Relaxed crystal structures

PaOI3 (C2/m), relaxed in r2SCAN+rVV10:
{"group": "C2/m", "cell": {"a": 18.488, "b": 4.085, "c": 10.349, "beta": 118.67}, "sites": [["Pa", "4i", 0.216, 0, 0.3292], ["O", "4i", 0.2681, 0, 0.5799], ["I", "4i", 0.0425, 0, 0.2471], ["I", "4i", 0.3801, 0, 0.3597], ["I", "4i", 0.3303, 0, 0.932]]}

PaOI3 (C2/m), relaxed in r2SCAN+rVV10:
{"group": "C2/m", "cell": {"a": 15.192, "b": 4.149, "c": 13.211, "beta": 118.43}, "sites": [["Pa", "4i", 0.1216, 0, 0.1928], ["O", "4i", 0.3851, 0, 0.8178], ["I", "4i", 0.1117, 0, 0.951], ["I", "4i", 0.1064, 0, 0.4023], ["I", "4i", 0.3377, 0, 0.2952]]}

TaOI3 (P63/mcm), relaxed in r2SCAN+rVV10:
{"group": "P6_3/mcm", "cell": {"a": 7.514, "c": 7.669}, "sites": [["Ta", "2a", 0, 0, 0.25], ["O", "2b", 0, 0, 0], ["I", "6g", 0.3528, 0, 0.25]]}

PaOI3 (C2/m), relaxed in r2SCAN+rVV10:
{"group": "C2/m", "cell": {"a": 18.827, "b": 4.088, "c": 10.312, "beta": 118.76}, "sites": [["Pa", "4i", 0.1966, 0, 0.3277], ["O", "4i", 0.2764, 0, 0.5793], ["I", "4i", 0.0421, 0, 0.3266], ["I", "4i", 0.3358, 0, 0.279], ["I", "4i", 0.3819, 0, 0.9374]]}

Ca3CO (Pnma), relaxed in r2SCAN+rVV10:
{"group": "Pnma", "cell": {"a": 6.411, "b": 8.964, "c": 6.077}, "sites": [["C", "4c", 0.0642, 0.25, 0.9772], ["O", "4b", 0, 0, 0.5], ["Ca", "4c", 0.4456, 0.25, 0.1262], ["Ca", "8d", 0.3095, 0.0679, 0.6909]]}

PaOI3 (Pnma), relaxed in r2SCAN+rVV10:
{"group": "Pnma", "cell": {"a": 10.548, "b": 4.092, "c": 16.106}, "sites": [["Pa", "4c", 0.8652, 0.25, 0.9596], ["O", "4c", 0.0622, 0.25, 0.0192], ["I", "4c", 0.3436, 0.25, 0.1022], ["I", "4c", 0.7352, 0.25, 0.1177], ["I", "4c", 0.9617, 0.25, 0.7913]]}

PaOI3 (Cmcm), relaxed in r2SCAN+rVV10:
{"group": "Cmcm", "cell": {"a": 4.143, "b": 17.5, "c": 9.652}, "sites": [["Pa", "4c", 0, 0.0511, 0.25], ["O", "4c", 0, 0.5467, 0.25], ["I", "4c", 0, 0.2193, 0.25], ["I", "8f", 0, 0.0983, 0.9356]]}
